Relaxed surfaces of Rb2Ga7Te (R-3m)

Miller indices refer to the conventional cell with roughly a = 6.6 Å, c = 46.8 Å. A slab's termination, or an adsorbate's site, needn't be the most stable one. Unless it was free, the lattice is the bulk crystal's, which may come from another functional.

A (01-12) slab (28 Ga, 8 Rb and 4 Te atoms), relaxed in r2SCAN+rVV10:
40
Lattice="6.5677 0 0 0 15.9026 0 0 0 25.2351" pbc="T T F"
Rb 0 10.269 7.937
Ga 1.287 13.993 7.862
Ga 5.281 13.993 7.862
Ga 3.284 12.389 8.214
Ga 2.012 0.635 8.333
Ga 4.556 0.635 8.333
Rb 3.284 4.363 8.823
Te 3.284 8.001 9.318
Ga 0 1.471 9.604
Ga 3.284 14.72 9.6
Ga 3.284 10.538 9.96
Ga 0 13.248 10.092
Te 0 3.856 10.685
Rb 0 7.396 10.975
Ga 1.3 11.278 11.342
Ga 5.268 11.278 11.342
Ga 1.951 13.972 11.633
Ga 4.617 13.972 11.633
Ga 0 15.734 11.571
Rb 3.284 1.804 11.973
Rb 3.284 8.674 13.262
Ga 1.951 12.408 13.602
Ga 4.617 12.408 13.602
Ga 0 10.646 13.664
Ga 1.3 15.103 13.893
Ga 5.268 15.103 13.893
Rb 0 3.081 14.26
Te 0 6.622 14.55
Ga 0 13.132 15.143
Ga 3.284 15.843 15.275
Ga 0 9.007 15.631
Ga 3.284 11.66 15.635
Te 3.284 2.476 15.917
Rb 3.284 6.115 16.412
Ga 2.012 9.842 16.902
Ga 4.556 9.842 16.902
Ga 3.284 13.992 17.021
Rb 0 0.209 17.298
Ga 1.287 12.388 17.373
Ga 5.281 12.388 17.373
